Relaxed surfaces of Tm2RhGe2 (C2/m)

Miller indices refer to the conventional cell with roughly a = 10.5 Å, b = 4.2 Å, c = 10.1 Å, beta = 118.0°. A slab's termination, or an adsorbate's site, needn't be the most stable one. Unless it was free, the lattice is the bulk crystal's, which may come from another functional.

A (20-1) slab (12 Ge, 6 Rh and 12 Tm atoms), relaxed in r2SCAN:
30
Lattice="4.2379 0 0 2.1189 9.0424 0 0 0 28.7932" pbc="T T F"
Tm 2.121 6.049 7.842
Ge 4.239 4.094 7.871
Tm 4.239 1.174 7.965
Ge 4.239 8.077 8.364
Rh 2.12 3.126 8.674
Rh 4.238 5.979 9.86
Ge 2.12 0.999 10.064
Tm 2.12 7.924 10.58
Ge 2.119 4.947 10.653
Tm 4.238 2.892 10.871
Tm 4.238 5.814 12.802
Ge 2.12 3.749 12.991
Tm 2.12 0.81 13.067
Ge 2.119 7.728 13.563
Rh 4.239 2.777 13.836
Rh 2.118 5.596 14.957
Ge 4.238 0.644 15.23
Tm 4.237 7.562 15.726
Ge 4.237 4.624 15.803
Tm 2.119 2.558 15.991
Tm 2.119 5.48 17.922
Ge 4.238 3.425 18.14
Tm 4.237 0.449 18.213
Ge 4.237 7.374 18.729
Rh 2.119 2.393 18.933
Rh 4.237 5.247 20.119
Ge 2.118 0.296 20.429
Tm 2.117 7.198 20.828
Ge 2.118 4.278 20.923
Tm 4.236 2.323 20.952

A (001) slab (8 Ge, 4 Rh and 8 Tm atoms), relaxed in r2SCAN:
20
Lattice="4.2379 0 0 2.1189 5.1538 0 0 0 31.2615" pbc="T T F"
Ge 4.238 4.435 7.632
Tm 4.238 1.361 7.677
Tm 2.119 3.704 9.527
Rh 2.119 0.833 9.693
Ge 4.238 1.635 10.632
Ge 4.238 4.094 11.636
Rh 2.119 4.989 12.542
Tm 2.119 2.016 12.638
Ge 4.238 1.357 14.592
Tm 4.238 4.345 14.582
Tm 2.119 1.985 16.68
Ge 2.119 4.972 16.67
Tm 4.238 4.313 18.623
Rh 4.238 1.341 18.719
Ge 2.119 2.235 19.626
Ge 2.119 4.695 20.629
Rh 2.119 0.343 21.569
Tm 4.238 2.625 21.735
Ge 2.119 1.894 23.63
Tm 2.119 4.969 23.585
